Relaxed structures: P4/mmm MnGa(001) on Pnma CaSnO3(010)

4 cells of MnGa(001) on 1 of CaSnO3(010), with [010] along [001]; the film is strained by +2.7% and −0.4% in the plane and −1.3% along its normal. The learned potential PET-MAD placed the film on the substrate, for up to three pairs of terminations. DFT then relaxed up to 6 Å on each side of the interface, with the rest of the substrate held and the rest of the film rigid, and the same atoms of each slab alone.

The interface (10 Ca, 16 Ga, 16 Mn, 30 O and 10 Sn atoms), relaxed in r2SCAN+rVV10:
82
Lattice="5.5101 0 0 0 5.6828 0 0 0 46.08" pbc="T T F"
O 3.226 2.615 6.626
O 5.038 5.455 6.627
Ca 2.883 0.353 6.815
Ca 5.385 3.196 6.816
O 1.038 1.751 8.192
O 1.718 4.591 8.193
Sn 0.018 0.011 8.584
Sn 2.738 2.852 8.583
O 3.804 1.102 9.004
O 4.463 3.944 9.005
O 0.571 0.222 10.558
Ca 5.439 2.531 10.572
O 2.184 3.063 10.558
Ca 2.826 5.372 10.572
O 3.842 1.141 12.101
O 4.423 3.982 12.101
Sn 0 0 12.526
Sn 2.755 2.841 12.526
O 1.087 1.7 12.952
O 1.668 4.542 12.952
Ca 2.678 0.306 14.498
O 3.325 2.624 14.498
Ca 0.077 3.147 14.498
O 4.94 5.465 14.498
O 1.087 1.7 16.043
O 1.668 4.542 16.043
Sn 0 0 16.469
Sn 2.755 2.841 16.469
O 3.842 1.141 16.894
O 4.423 3.982 16.894
O 0.57 0.218 18.44
Ca 5.433 2.535 18.44
O 2.185 3.059 18.44
Ca 2.832 5.377 18.44
O 3.839 1.141 19.976
O 4.427 3.981 19.976
Sn 5.494 0.004 20.414
Sn 2.771 2.846 20.414
O 1.099 1.694 20.804
O 1.657 4.536 20.803
Ca 2.646 0.318 22.295
Ca 0.111 3.159 22.296
O 3.36 2.628 22.403
O 4.907 5.469 22.403
O 1.166 1.663 23.777
O 1.592 4.505 23.776
Sn 0.099 0.073 24.435
Sn 2.659 2.915 24.433
O 1.493 0.396 26.502
O 1.274 3.237 26.504
Mn 0.108 1.791 27.347
Mn 2.726 1.809 27.312
Mn 2.658 4.629 27.344
Mn 0.041 4.655 27.311
Ga 4.136 0.364 29.09
Ga 4.142 3.206 29.09
Ga 1.375 0.337 29.34
Ga 1.395 3.179 29.34
Mn 2.789 1.758 31.023
Mn 5.497 1.761 31.022
Mn 2.784 4.602 31.022
Mn 5.491 4.6 31.024
Ga 1.385 0.337 32.798
Ga 4.141 0.337 32.798
Ga 1.385 3.178 32.798
Ga 4.141 3.178 32.798
Mn 0.008 1.758 34.596
Mn 2.763 1.758 34.596
Mn 0.008 4.599 34.596
Mn 2.763 4.599 34.596
Ga 1.385 0.337 36.393
Ga 4.141 0.337 36.393
Ga 1.385 3.178 36.393
Ga 4.141 3.178 36.393
Mn 0.008 1.758 38.19
Mn 2.763 1.758 38.19
Mn 0.008 4.599 38.19
Mn 2.763 4.599 38.19
Ga 1.385 0.337 39.988
Ga 4.141 0.337 39.988
Ga 1.385 3.178 39.988
Ga 4.141 3.178 39.988

The slab of Pnma CaSnO3(010) alone (10 Ca, 30 O and 10 Sn atoms), relaxed in r2SCAN+rVV10:
50
Lattice="5.5101 0 0 0 5.6828 0 0 0 32" pbc="T T F"
O 3.226 2.615 6.947
O 5.038 5.455 6.949
Ca 2.883 0.353 7.137
Ca 5.385 3.196 7.137
O 1.038 1.751 8.513
O 1.718 4.591 8.514
Sn 0.018 0.011 8.905
Sn 2.738 2.852 8.904
O 3.804 1.102 9.326
O 4.463 3.944 9.326
O 0.571 0.222 10.879
Ca 5.439 2.531 10.893
O 2.184 3.063 10.879
Ca 2.826 5.372 10.893
O 3.842 1.141 12.422
O 4.423 3.982 12.422
Sn 0 0 12.847
Sn 2.755 2.841 12.847
O 1.087 1.7 13.273
O 1.668 4.542 13.273
Ca 2.678 0.306 14.819
O 3.325 2.624 14.819
Ca 0.077 3.147 14.819
O 4.94 5.465 14.819
O 1.087 1.7 16.365
O 1.668 4.542 16.365
Sn 0 0 16.79
Sn 2.755 2.841 16.79
O 3.842 1.141 17.215
O 4.423 3.982 17.215
O 0.57 0.218 18.761
Ca 5.433 2.535 18.761
O 2.185 3.059 18.761
Ca 2.832 5.377 18.761
O 3.856 1.15 20.282
O 4.408 3.991 20.282
Sn 2.756 2.832 20.722
Sn 5.509 5.673 20.722
O 1.1 1.679 21.19
O 1.655 4.52 21.19
O 3.339 2.622 22.68
O 4.926 5.463 22.68
Ca 2.644 0.284 22.771
Ca 0.111 3.125 22.77
O 1.177 1.602 24.303
O 1.577 4.443 24.303
Sn 5.414 0.024 24.628
Sn 2.851 2.865 24.628
O 3.776 1.106 25.044
O 4.488 3.949 25.044

The strained slab of P4/mmm MnGa(001) alone (16 Ga and 16 Mn atoms), relaxed in r2SCAN+rVV10:
32
Lattice="5.5101 0 0 0 5.6828 0 0 0 25.6" pbc="T T F"
Mn 2.717 1.641 6.569
Mn 5.472 1.641 6.569
Mn 2.717 4.482 6.569
Mn 5.472 4.482 6.569
Ga 1.34 0.22 8.335
Ga 4.095 0.22 8.335
Ga 1.34 3.062 8.335
Ga 4.095 3.062 8.335
Mn 2.717 1.641 10.117
Mn 5.472 1.641 10.117
Mn 2.717 4.482 10.117
Mn 5.472 4.482 10.117
Ga 1.34 0.22 11.901
Ga 4.095 0.22 11.901
Ga 1.34 3.062 11.901
Ga 4.095 3.062 11.901
Mn 2.717 1.641 13.699
Mn 5.472 1.641 13.699
Mn 2.717 4.482 13.699
Mn 5.472 4.482 13.699
Ga 1.34 0.22 15.496
Ga 4.095 0.22 15.496
Ga 1.34 3.062 15.496
Ga 4.095 3.062 15.496
Mn 2.717 1.641 17.294
Mn 5.472 1.641 17.294
Mn 2.717 4.482 17.294
Mn 5.472 4.482 17.294
Ga 1.34 0.22 19.091
Ga 4.095 0.22 19.091
Ga 1.34 3.062 19.091
Ga 4.095 3.062 19.091
